Relaxed structures from a DFT study of Ta(NMe2)5 adsorbed on hydroxylated anatase TiO2(001), with 4.7 terminal OH per nm²

They can include metastable forms and reference structures, such as a clean host or a free molecule. Learned potentials proposed many of the starting structures, and made any amorphous part.

A slab (C10H42N5O78TaTi36), relaxed in r2SCAN+rVV10 with the first 63 atoms held:
172
Lattice="11.3252 0 0 0 11.3252 0 0 0 36" pbc="T T F"
H 8.209 0.358 5
H 1.219 0.565 5.51
H 5.074 3.08 5.616
O 7.602 0.597 5.709
H 11.316 2.146 5.725
O 0.296 0.587 5.818
O 3.492 0.589 5.821
H 3.692 1.567 5.768
H 7.426 2.144 5.76
O 11.254 3.138 5.788
O 4.137 3.077 5.883
O 7.269 3.125 5.881
O 0.017 5.879 6.621
O 3.733 5.895 6.627
O 7.56 5.909 6.598
O 11.28 9.149 6.622
O 3.805 9.166 6.598
O 7.571 9.197 6.658
Ti 11.31 4.165 7.205
Ti 3.755 10.856 7.22
Ti 7.536 10.867 7.233
Ti 3.772 4.221 7.28
Ti 7.527 4.213 7.252
Ti 11.322 10.812 7.269
Ti -0.001 7.499 7.414
Ti 3.772 7.538 7.405
Ti 7.549 7.511 7.417
O 9.453 11.131 7.65
O 5.666 11.151 7.643
O 1.909 3.917 7.657
O 9.411 4.004 7.693
O 5.644 4.198 7.778
O 5.663 7.532 7.775
O 9.434 7.519 7.785
O 1.884 7.566 7.78
O 1.871 10.9 7.752
O 3.765 3.738 9.233
O 7.541 3.722 9.218
O 11.323 3.737 9.187
O 7.551 11.246 9.197
O 11.315 11.25 9.237
O 3.781 11.277 9.204
O 3.774 7.502 9.328
O 7.546 7.479 9.333
O 11.324 7.494 9.337
Ti 1.874 3.714 9.639
Ti 9.431 3.734 9.633
Ti 5.655 11.305 9.639
Ti 9.438 11.298 9.65
Ti 5.659 3.75 9.663
Ti 1.887 7.501 9.727
Ti 5.658 7.518 9.728
Ti 9.437 7.51 9.728
Ti 1.89 11.271 9.658
O 1.877 1.839 10.058
O 5.665 1.846 10.059
O 9.434 1.844 10.06
O 1.883 5.615 10.093
O 5.657 5.631 10.125
O 9.435 5.617 10.103
O 1.894 9.389 10.119
O 5.66 9.404 10.093
O 9.427 9.398 10.096
O 5.649 11.288 11.609
O 9.443 11.295 11.636
O 1.871 3.722 11.671
O 5.664 3.723 11.695
O 9.433 3.723 11.68
O 1.892 7.51 11.674
O 5.659 7.517 11.699
O 9.424 7.508 11.689
O 1.879 11.295 11.657
Ti 1.886 9.412 12.035
Ti 5.656 9.41 12.028
Ti 9.429 9.413 12.025
Ti 5.651 1.831 12.08
Ti 1.885 1.861 12.103
Ti 9.434 1.862 12.094
Ti 1.88 5.61 12.096
Ti 5.666 5.591 12.123
Ti 9.434 5.599 12.122
O 3.771 9.419 12.432
O 7.544 9.412 12.422
O 11.32 9.376 12.421
O 3.761 1.838 12.534
O 7.553 1.812 12.505
O 11.317 1.812 12.55
O 3.777 5.615 12.532
O 11.322 5.604 12.54
O 7.541 5.615 12.575
O 5.667 1.459 13.982
O 1.893 6 14.001
O 1.879 9.424 13.988
O 9.434 9.442 13.977
O 5.658 9.454 13.983
O 1.882 1.731 14.097
O 9.415 1.689 14.092
O 5.633 5.801 14.117
O 9.453 5.854 14.07
Ti 3.77 9.433 14.349
Ti 7.544 9.403 14.34
Ti 11.319 9.401 14.331
Ti 0.01 1.438 14.516
Ti 3.787 1.426 14.519
Ti 7.543 1.386 14.465
Ti 0.009 6.082 14.512
Ti 3.771 6.096 14.483
Ti 7.561 6.054 14.551
O 3.782 7.778 15.107
O 7.552 7.771 15.12
O 11.307 7.789 15.138
O 0.001 11.094 15.083
O 7.565 11.053 15.132
O 3.731 11.064 15.157
O 4.068 2.491 15.913
O 7.225 2.51 15.896
O 0.215 5.025 15.919
O 3.446 4.982 15.924
H 3.869 3.47 15.983
H 0.071 4.044 16.041
H 7.547 4.068 16.045
O 7.604 5.061 16.003
O 11.268 2.47 16.055
H 6.292 2.495 16.177
H 2.513 4.982 16.199
H 10.753 2.135 16.799
H 9.326 0.309 16.903
H 5.779 7.243 16.971
H 5.436 8.952 17.288
H 9.734 9.959 17.275
H 5.079 0.139 17.41
H 10.005 7.37 17.361
H 6.772 0.609 17.643
H 8.322 6.914 17.665
C 5.475 7.96 17.745
C 9.662 10.96 17.707
H 10.678 11.276 18.002
C 9.273 7.126 18.145
H 4.456 7.681 18.053
C 5.835 0.419 18.16
H 5.483 1.356 18.619
H 8.421 1.748 18.646
H 9.632 6.207 18.632
H 6.676 5.849 18.739
N 8.751 10.981 18.822
N 6.389 7.946 18.862
H 11.175 8.787 18.862
H 3.984 10.077 18.992
N 9.144 8.212 19.096
N 6.007 10.7 19.147
C 8.695 0.985 19.394
C 6.426 6.631 19.47
Ta 7.587 9.454 19.504
C 10.45 8.533 19.649
C 4.722 10.38 19.748
H 9.674 1.27 19.808
H 5.444 6.377 19.896
H 7.96 1.038 20.198
H 10.859 7.669 20.193
H 7.165 6.59 20.272
H 10.391 9.375 20.341
H 4.31 11.258 20.266
H 4.817 9.569 20.472
N 7.619 9.451 21.489
H 8.736 7.681 21.682
H 6.517 11.228 21.711
C 8.258 8.434 22.306
C 7.021 10.481 22.321
H 7.783 10.984 22.932
H 7.525 7.935 22.954
H 9.023 8.879 22.957
H 6.283 10.046 23.01

A slab (C10H42N5O78TaTi36), relaxed in r2SCAN+rVV10 with the first 63 atoms held:
172
Lattice="11.3252 0 0 0 11.3252 0 0 0 36" pbc="T T F"
H 8.209 0.358 5
H 1.219 0.565 5.51
H 5.074 3.08 5.616
O 7.602 0.597 5.709
H 11.316 2.146 5.725
O 0.296 0.587 5.818
O 3.492 0.589 5.821
H 3.692 1.567 5.768
H 7.426 2.144 5.76
O 11.254 3.138 5.788
O 4.137 3.077 5.883
O 7.269 3.125 5.881
O 0.017 5.879 6.621
O 3.733 5.895 6.627
O 7.56 5.909 6.598
O 11.28 9.149 6.622
O 3.805 9.166 6.598
O 7.571 9.197 6.658
Ti 11.31 4.165 7.205
Ti 3.755 10.856 7.22
Ti 7.536 10.867 7.233
Ti 3.772 4.221 7.28
Ti 7.527 4.213 7.252
Ti 11.322 10.812 7.269
Ti -0.001 7.499 7.414
Ti 3.772 7.538 7.405
Ti 7.549 7.511 7.417
O 9.453 11.131 7.65
O 5.666 11.151 7.643
O 1.909 3.917 7.657
O 9.411 4.004 7.693
O 5.644 4.198 7.778
O 5.663 7.532 7.775
O 9.434 7.519 7.785
O 1.884 7.566 7.78
O 1.871 10.9 7.752
O 3.765 3.738 9.233
O 7.541 3.722 9.218
O 11.323 3.737 9.187
O 7.551 11.246 9.197
O 11.315 11.25 9.237
O 3.781 11.277 9.204
O 3.774 7.502 9.328
O 7.546 7.479 9.333
O 11.324 7.494 9.337
Ti 1.874 3.714 9.639
Ti 9.431 3.734 9.633
Ti 5.655 11.305 9.639
Ti 9.438 11.298 9.65
Ti 5.659 3.75 9.663
Ti 1.887 7.501 9.727
Ti 5.658 7.518 9.728
Ti 9.437 7.51 9.728
Ti 1.89 11.271 9.658
O 1.877 1.839 10.058
O 5.665 1.846 10.059
O 9.434 1.844 10.06
O 1.883 5.615 10.093
O 5.657 5.631 10.125
O 9.435 5.617 10.103
O 1.894 9.389 10.119
O 5.66 9.404 10.093
O 9.427 9.398 10.096
O 5.654 11.288 11.608
O 9.437 11.297 11.639
O 1.871 3.721 11.674
O 5.672 3.722 11.694
O 9.43 3.725 11.677
O 1.888 7.51 11.671
O 5.657 7.517 11.7
O 9.435 7.508 11.688
O 1.888 11.292 11.656
Ti 1.889 9.411 12.036
Ti 5.66 9.41 12.028
Ti 9.432 9.415 12.025
Ti 5.659 1.829 12.084
Ti 1.885 1.857 12.106
Ti 9.436 1.868 12.092
Ti 1.88 5.61 12.095
Ti 5.671 5.587 12.122
Ti 9.43 5.601 12.123
O -0.001 9.388 12.422
O 3.773 9.413 12.434
O 7.546 9.402 12.42
O 3.767 1.843 12.53
O 7.558 1.815 12.516
O 11.314 1.806 12.548
O 3.777 5.614 12.529
O 11.321 5.594 12.541
O 7.541 5.625 12.574
O 5.67 1.444 13.985
O 1.893 6.029 13.995
O 1.881 9.395 13.995
O 9.437 9.431 13.971
O 5.664 9.487 13.983
O 1.882 1.691 14.082
O 9.424 1.74 14.101
O 5.635 5.773 14.118
O 9.449 5.846 14.071
Ti 3.775 9.425 14.349
Ti 7.548 9.408 14.339
Ti 11.32 9.393 14.332
Ti 3.784 1.414 14.503
Ti 7.55 1.403 14.483
Ti 11.316 1.429 14.522
Ti 0.005 6.072 14.505
Ti 3.775 6.09 14.474
Ti 7.557 6.055 14.562
O 3.83 7.77 15.107
O 7.531 7.777 15.124
O 11.278 7.777 15.124
O 0 11.086 15.096
O 3.714 11.058 15.15
O 7.619 11.063 15.12
O 4.044 2.479 15.908
O 7.188 2.512 15.909
O 0.236 5.006 15.905
O 3.407 4.967 15.902
H 3.842 3.459 15.971
H 0.087 4.029 16.042
O 7.607 5.063 16.01
O 0.005 2.445 16.068
H 7.545 4.072 16.069
H 2.46 4.958 16.131
H 6.25 2.506 16.172
H 5.594 0.165 16.886
H 0.382 2.051 16.865
H 1.951 7.345 16.907
H 1.641 9.056 17.228
H 5.897 9.784 17.241
H 1.519 0.281 17.293
H 6.026 7.186 17.357
H 3.189 0.712 17.666
H 4.322 6.829 17.679
C 1.623 8.058 17.676
C 5.907 10.789 17.672
H 0.581 7.803 17.917
H 6.946 11.045 17.931
C 2.216 0.532 18.113
C 5.289 6.987 18.149
H 1.866 1.473 18.573
H 5.603 6.051 18.636
H 4.878 1.652 18.712
H 2.648 5.893 18.776
N 2.471 8.008 18.842
H 7.287 8.546 18.839
H 0.218 10.303 18.817
N 5.037 10.861 18.82
N 5.23 8.082 19.095
N 2.27 10.788 19.081
C 5.106 0.848 19.43
C 2.395 6.707 19.473
Ta 3.759 9.434 19.486
C 6.559 8.328 19.634
C 0.939 10.544 19.613
H 6.118 1.041 19.818
H 1.376 6.515 19.839
H 0.561 0.112 20.131
H 6.925 7.439 20.168
H 4.402 0.934 20.259
H 3.08 6.641 20.32
H 6.554 9.168 20.33
H 0.944 9.715 20.322
N 3.764 9.441 21.47
H 4.799 7.624 21.686
H 2.729 11.26 21.666
C 4.344 8.399 22.3
C 3.191 10.495 22.289
H 3.578 7.935 22.937
H 3.961 10.971 22.912
H 5.117 8.812 22.963
H 2.425 10.092 22.965

A slab (C10H42N5O78TaTi36), relaxed in r2SCAN+rVV10 with the first 63 atoms held:
172
Lattice="11.3252 0 0 0 11.3252 0 0 0 36" pbc="T T F"
H 8.209 0.358 5
H 1.219 0.565 5.51
H 5.074 3.08 5.616
O 7.602 0.597 5.709
H 11.316 2.146 5.725
O 0.296 0.587 5.818
O 3.492 0.589 5.821
H 3.692 1.567 5.768
H 7.426 2.144 5.76
O 11.254 3.138 5.788
O 4.137 3.077 5.883
O 7.269 3.125 5.881
O 0.017 5.879 6.621
O 3.733 5.895 6.627
O 7.56 5.909 6.598
O 11.28 9.149 6.622
O 3.805 9.166 6.598
O 7.571 9.197 6.658
Ti 11.31 4.165 7.205
Ti 3.755 10.856 7.22
Ti 7.536 10.867 7.233
Ti 3.772 4.221 7.28
Ti 7.527 4.213 7.252
Ti 11.322 10.812 7.269
Ti -0.001 7.499 7.414
Ti 3.772 7.538 7.405
Ti 7.549 7.511 7.417
O 9.453 11.131 7.65
O 5.666 11.151 7.643
O 1.909 3.917 7.657
O 9.411 4.004 7.693
O 5.644 4.198 7.778
O 5.663 7.532 7.775
O 9.434 7.519 7.785
O 1.884 7.566 7.78
O 1.871 10.9 7.752
O 3.765 3.738 9.233
O 7.541 3.722 9.218
O 11.323 3.737 9.187
O 7.551 11.246 9.197
O 11.315 11.25 9.237
O 3.781 11.277 9.204
O 3.774 7.502 9.328
O 7.546 7.479 9.333
O 11.324 7.494 9.337
Ti 1.874 3.714 9.639
Ti 9.431 3.734 9.633
Ti 5.655 11.305 9.639
Ti 9.438 11.298 9.65
Ti 5.659 3.75 9.663
Ti 1.887 7.501 9.727
Ti 5.658 7.518 9.728
Ti 9.437 7.51 9.728
Ti 1.89 11.271 9.658
O 1.877 1.839 10.058
O 5.665 1.846 10.059
O 9.434 1.844 10.06
O 1.883 5.615 10.093
O 5.657 5.631 10.125
O 9.435 5.617 10.103
O 1.894 9.389 10.119
O 5.66 9.404 10.093
O 9.427 9.398 10.096
O 5.65 11.287 11.612
O 9.434 11.292 11.639
O 1.871 3.721 11.669
O 5.667 3.722 11.694
O 9.432 3.723 11.681
O 1.891 7.512 11.667
O 5.654 7.515 11.699
O 9.435 7.507 11.685
O 1.884 11.295 11.66
Ti 1.887 9.414 12.039
Ti 5.656 9.409 12.03
Ti 9.43 9.412 12.028
Ti 5.647 1.832 12.079
Ti 1.884 1.864 12.1
Ti 9.428 1.863 12.091
Ti 1.885 5.614 12.089
Ti 5.666 5.591 12.123
Ti 9.441 5.602 12.119
O 3.772 9.41 12.439
O 7.544 9.387 12.429
O 11.321 9.377 12.429
O 3.757 1.839 12.534
O 7.55 1.809 12.501
O 11.314 1.801 12.544
O 0.003 5.591 12.536
O 3.779 5.606 12.532
O 7.545 5.618 12.574
O 5.665 1.478 13.985
O 1.896 6.067 13.978
O 1.881 9.412 13.995
O 9.433 9.419 13.978
O 5.66 9.462 13.986
O 9.41 1.707 14.092
O 1.874 1.764 14.105
O 5.635 5.794 14.118
O 9.463 5.892 14.06
Ti 7.545 9.38 14.349
Ti 11.319 9.4 14.341
Ti 3.773 9.432 14.357
Ti 0.008 1.446 14.506
Ti 3.783 1.441 14.521
Ti 7.539 1.384 14.461
Ti 7.564 6.047 14.54
Ti 0.019 6.096 14.5
Ti 3.769 6.1 14.48
O 3.803 7.779 15.123
O 3.717 11.081 15.134
O 7.579 11.051 15.11
O 11.321 11.101 15.072
O 7.533 7.759 15.152
O 11.308 7.791 15.159
O 4.073 2.485 15.936
O 7.219 2.464 15.932
O 0.278 5.008 15.877
O 3.374 4.96 15.876
O 7.657 4.98 15.931
O 11.231 2.485 16.047
H 3.851 3.458 15.994
H 0.101 4.03 15.999
H 7.558 3.986 15.985
H 2.425 4.945 16.099
H 6.283 2.458 16.205
H 10.566 2.256 16.706
H 9.381 10.408 16.652
H 4.664 9.5 17.119
H 6.232 10.337 17.136
H 5.735 5.71 17.194
H 9.8 8.824 17.332
H 5.249 7.394 17.419
C 9.564 9.857 17.584
H 7.902 0.539 17.721
H 10.46 6.711 17.725
C 5.36 10.091 17.739
H 8.852 5.973 17.786
C 5.479 6.469 17.943
H 10.456 10.316 18.042
H 4.827 11.023 17.982
C 9.675 6.335 18.397
H 4.568 6.118 18.45
N 8.413 9.942 18.459
C 8.08 0.014 18.671
H 7.165 4.622 18.682
H 10.117 5.484 18.939
N 6.571 6.644 18.882
N 5.734 9.354 18.921
H 3.806 8.486 19.087
H 8.908 0.533 19.18
H 7.186 0.119 19.284
N 9.232 7.368 19.31
H 11.155 8.259 19.362
Ta 7.474 8.391 19.399
C 6.907 5.356 19.46
C 4.543 9.033 19.692
H 6.049 4.95 20.015
C 10.372 7.897 20.042
H 4.053 9.951 20.047
H 7.752 5.436 20.143
H 4.79 8.418 20.559
H 10.825 7.114 20.667
H 10.076 8.724 20.69
H 6.548 10.579 21.264
N 7.418 8.669 21.363
H 8.276 6.816 21.853
C 6.923 9.873 22.004
C 7.858 7.694 22.343
H 7.715 10.364 22.585
H 6.102 9.639 22.696
H 7.024 7.372 22.981
H 8.63 8.12 22.998

A slab (C10H42N5O78TaTi36), relaxed in r2SCAN+rVV10 with the first 63 atoms held:
172
Lattice="11.3252 0 0 0 11.3252 0 0 0 36" pbc="T T F"
H 8.209 0.358 5
H 1.219 0.565 5.51
H 5.074 3.08 5.616
O 7.602 0.597 5.709
H 11.316 2.146 5.725
O 0.296 0.587 5.818
O 3.492 0.589 5.821
H 3.692 1.567 5.768
H 7.426 2.144 5.76
O 11.254 3.138 5.788
O 4.137 3.077 5.883
O 7.269 3.125 5.881
O 0.017 5.879 6.621
O 3.733 5.895 6.627
O 7.56 5.909 6.598
O 11.28 9.149 6.622
O 3.805 9.166 6.598
O 7.571 9.197 6.658
Ti 11.31 4.165 7.205
Ti 3.755 10.856 7.22
Ti 7.536 10.867 7.233
Ti 3.772 4.221 7.28
Ti 7.527 4.213 7.252
Ti 11.322 10.812 7.269
Ti -0.001 7.499 7.414
Ti 3.772 7.538 7.405
Ti 7.549 7.511 7.417
O 9.453 11.131 7.65
O 5.666 11.151 7.643
O 1.909 3.917 7.657
O 9.411 4.004 7.693
O 5.644 4.198 7.778
O 5.663 7.532 7.775
O 9.434 7.519 7.785
O 1.884 7.566 7.78
O 1.871 10.9 7.752
O 3.765 3.738 9.233
O 7.541 3.722 9.218
O 11.323 3.737 9.187
O 7.551 11.246 9.197
O 11.315 11.25 9.237
O 3.781 11.277 9.204
O 3.774 7.502 9.328
O 7.546 7.479 9.333
O 11.324 7.494 9.337
Ti 1.874 3.714 9.639
Ti 9.431 3.734 9.633
Ti 5.655 11.305 9.639
Ti 9.438 11.298 9.65
Ti 5.659 3.75 9.663
Ti 1.887 7.501 9.727
Ti 5.658 7.518 9.728
Ti 9.437 7.51 9.728
Ti 1.89 11.271 9.658
O 1.877 1.839 10.058
O 5.665 1.846 10.059
O 9.434 1.844 10.06
O 1.883 5.615 10.093
O 5.657 5.631 10.125
O 9.435 5.617 10.103
O 1.894 9.389 10.119
O 5.66 9.404 10.093
O 9.427 9.398 10.096
O 5.655 11.297 11.626
O 9.425 11.286 11.622
O 1.883 3.72 11.673
O 5.662 3.723 11.691
O 9.425 3.72 11.681
O 1.885 7.515 11.669
O 5.646 7.518 11.699
O 9.441 7.505 11.694
O 1.889 11.293 11.655
Ti 1.883 9.413 12.039
Ti 5.651 9.416 12.029
Ti 9.431 9.407 12.027
Ti 5.658 1.845 12.101
Ti 9.427 1.846 12.076
Ti 1.887 1.859 12.098
Ti 1.881 5.613 12.091
Ti 5.661 5.595 12.121
Ti 9.438 5.588 12.126
O 3.767 9.425 12.438
O 7.542 9.388 12.42
O 11.32 9.402 12.431
O 7.545 1.808 12.512
O 11.321 1.804 12.514
O 0 5.59 12.541
O 3.773 5.609 12.526
O 3.769 1.82 12.557
O 7.542 5.62 12.572
O 9.426 1.572 14.018
O 1.894 6.072 13.98
O 1.881 9.418 13.999
O 5.659 9.474 13.979
O 9.425 9.466 13.977
O 5.688 1.625 14.065
O 1.856 1.716 14.091
O 5.628 5.794 14.106
O 9.455 5.807 14.083
Ti 7.54 9.388 14.334
Ti 11.316 9.418 14.347
Ti 3.769 9.454 14.357
Ti 0.001 1.423 14.479
Ti 7.559 1.376 14.487
Ti 3.777 1.455 14.538
Ti 7.552 6.034 14.545
Ti 0.013 6.091 14.51
Ti 3.769 6.114 14.474
O 3.831 7.792 15.103
O 7.544 7.757 15.101
O 11.261 7.79 15.128
O 0 11.084 15.123
O 7.534 11.056 15.136
O 3.754 11.085 15.168
O 3.83 2.524 15.932
O 11.033 2.561 15.912
O 3.382 5.038 15.923
O 0.327 5.054 15.925
O 7.759 2.437 16.008
H 3.726 3.519 15.994
H 7.644 4.036 16.046
H 0.127 4.076 15.989
O 7.567 5.024 15.983
H 10.113 2.562 16.222
H 2.433 5.05 16.156
H 2.029 8.203 16.69
H 7.25 2.139 16.776
H 5.482 1.492 17.207
H 5.036 8.281 17.276
H 6.631 9.062 17.29
H 1.551 9.798 17.306
H 6.027 11.166 17.531
H 0.936 0.656 17.602
C 1.766 8.767 17.593
H 2.554 1.361 17.754
H 3.432 6.768 17.93
C 5.897 8.51 17.902
C 5.786 0.792 18.001
H 0.841 8.311 17.979
H 6.389 7.565 18.178
C 1.686 1.026 18.318
H 6.706 1.182 18.477
N 2.837 8.704 18.567
H 4.162 2.694 18.737
H 1.232 1.895 18.819
C 3.149 7.312 18.842
N 4.723 0.661 18.97
N 5.509 9.28 19.06
H 7.439 10.147 19.235
H 0.109 10.461 19.203
H 2.272 6.8 19.264
N 2.048 11.32 19.267
C 4.409 1.966 19.523
Ta 3.769 10.258 19.486
H 3.972 7.226 19.551
C 6.688 9.618 19.841
C 0.854 10.818 19.928
H 5.272 2.366 20.076
H 3.563 1.907 20.207
H 7.171 8.708 20.226
H 0.375 0.29 20.517
H 1.093 9.993 20.601
H 6.43 10.254 20.689
H 4.734 8.166 21.45
N 3.754 10.025 21.457
H 2.779 0.516 21.861
C 4.279 8.864 22.151
C 3.215 10.996 22.391
H 3.484 8.338 22.698
H 5.044 9.159 22.884
H 2.432 10.545 23.017
H 3.998 0.048 23.064

A slab (C10H42N5O78TaTi36), relaxed in r2SCAN+rVV10 with the first 63 atoms held:
172
Lattice="11.3252 0 0 0 11.3252 0 0 0 36" pbc="T T F"
H 8.209 0.358 5
H 1.219 0.565 5.51
H 5.074 3.08 5.616
O 7.602 0.597 5.709
H 11.316 2.146 5.725
O 0.296 0.587 5.818
O 3.492 0.589 5.821
H 3.692 1.567 5.768
H 7.426 2.144 5.76
O 11.254 3.138 5.788
O 4.137 3.077 5.883
O 7.269 3.125 5.881
O 0.017 5.879 6.621
O 3.733 5.895 6.627
O 7.56 5.909 6.598
O 11.28 9.149 6.622
O 3.805 9.166 6.598
O 7.571 9.197 6.658
Ti 11.31 4.165 7.205
Ti 3.755 10.856 7.22
Ti 7.536 10.867 7.233
Ti 3.772 4.221 7.28
Ti 7.527 4.213 7.252
Ti 11.322 10.812 7.269
Ti -0.001 7.499 7.414
Ti 3.772 7.538 7.405
Ti 7.549 7.511 7.417
O 9.453 11.131 7.65
O 5.666 11.151 7.643
O 1.909 3.917 7.657
O 9.411 4.004 7.693
O 5.644 4.198 7.778
O 5.663 7.532 7.775
O 9.434 7.519 7.785
O 1.884 7.566 7.78
O 1.871 10.9 7.752
O 3.765 3.738 9.233
O 7.541 3.722 9.218
O 11.323 3.737 9.187
O 7.551 11.246 9.197
O 11.315 11.25 9.237
O 3.781 11.277 9.204
O 3.774 7.502 9.328
O 7.546 7.479 9.333
O 11.324 7.494 9.337
Ti 1.874 3.714 9.639
Ti 9.431 3.734 9.633
Ti 5.655 11.305 9.639
Ti 9.438 11.298 9.65
Ti 5.659 3.75 9.663
Ti 1.887 7.501 9.727
Ti 5.658 7.518 9.728
Ti 9.437 7.51 9.728
Ti 1.89 11.271 9.658
O 1.877 1.839 10.058
O 5.665 1.846 10.059
O 9.434 1.844 10.06
O 1.883 5.615 10.093
O 5.657 5.631 10.125
O 9.435 5.617 10.103
O 1.894 9.389 10.119
O 5.66 9.404 10.093
O 9.427 9.398 10.096
O 5.65 11.289 11.611
O 9.462 11.296 11.647
O 1.864 3.72 11.673
O 5.655 3.721 11.694
O 9.442 3.724 11.68
O 1.892 7.504 11.679
O 5.657 7.519 11.688
O 9.422 7.508 11.678
O 1.845 11.296 11.665
Ti 1.872 9.413 12.035
Ti 5.652 9.411 12.021
Ti 9.437 9.418 12.026
Ti 5.639 1.833 12.084
Ti 1.831 1.856 12.141
Ti 9.477 1.867 12.123
Ti 1.887 5.598 12.096
Ti 5.672 5.592 12.104
Ti 9.425 5.603 12.109
O 11.317 9.348 12.427
O 3.763 9.432 12.417
O 7.545 9.403 12.406
O 3.736 1.831 12.54
O 7.565 1.813 12.507
O -0.001 5.615 12.537
O 3.779 5.635 12.505
O 7.542 5.612 12.548
O 11.31 1.839 12.597
O 5.657 1.484 13.961
O 1.906 5.901 14.035
O 9.436 5.891 14.04
O 1.88 9.391 13.987
O 5.65 9.4 13.965
O 9.431 9.386 13.979
O 5.646 5.837 14.074
O 1.868 1.735 14.154
O 9.418 1.726 14.156
Ti 11.319 9.338 14.345
Ti 3.767 9.431 14.33
Ti 7.54 9.373 14.317
Ti 7.539 1.392 14.433
Ti 3.79 6.121 14.445
Ti 3.771 1.434 14.504
Ti 11.322 5.998 14.488
Ti 7.555 6.059 14.534
Ti 11.32 1.428 14.733
O 7.509 11.041 15.043
O 0.001 7.705 15.147
O 3.772 7.783 15.112
O 7.531 7.759 15.146
O 0.005 11.009 15.096
O 3.76 11.067 15.126
O 0.04 4.78 15.773
O 4.145 2.479 15.912
O 7.155 2.485 15.891
H 4.038 3.475 15.934
O 3.711 4.996 15.902
O 7.583 5.008 15.948
H 11.324 3.824 16.028
H 7.446 4.017 15.952
H 6.199 2.463 16.098
H 2.848 5.032 16.339
O 11.264 2.144 16.361
H 9.372 10.301 16.65
H 9.065 0.709 16.662
H 2.632 10.508 17.07
H 9.193 2.902 17.246
H 2.147 3.279 17.177
C 9.156 11.16 17.3
H 0.906 10.277 17.382
H 1.678 4.93 17.688
C 1.848 10.58 17.829
H 8.174 10.966 17.76
H 3.81 1.011 17.96
C 2.014 3.938 18.036
H 10.38 4.829 17.954
N 9.333 3.015 18.249
H 8.629 5.018 18.153
N 10.193 0.02 18.277
N 1.77 0.62 18.339
Ta 0.068 1.654 18.505
H 7.233 3.187 18.507
H 2.995 4.076 18.514
C 9.508 4.464 18.489
H 10.502 9.274 18.498
H 2.104 9.88 18.638
H 7.881 1.547 18.713
C 3.097 1.008 18.794
C 8.073 2.602 18.893
N 1.041 3.392 18.953
C 10.276 10.159 19.11
H 3.089 1.997 19.242
H 3.462 0.291 19.543
H 9.648 4.62 19.558
H 9.321 9.956 19.617
H 0.656 5.293 19.784
H 11.057 10.263 19.862
H 8.153 2.776 19.964
C 0.927 4.275 20.095
H 9.098 0.838 20.504
N 11.107 1.446 20.495
H 1.889 4.352 20.625
H 0.173 3.912 20.79
H 1.798 1.84 20.97
C 9.896 1.081 21.198
C 0.887 1.473 21.436
H 10.067 0.206 21.842
H 1.085 0.463 21.825
H 9.551 1.894 21.857
H 0.664 2.113 22.302
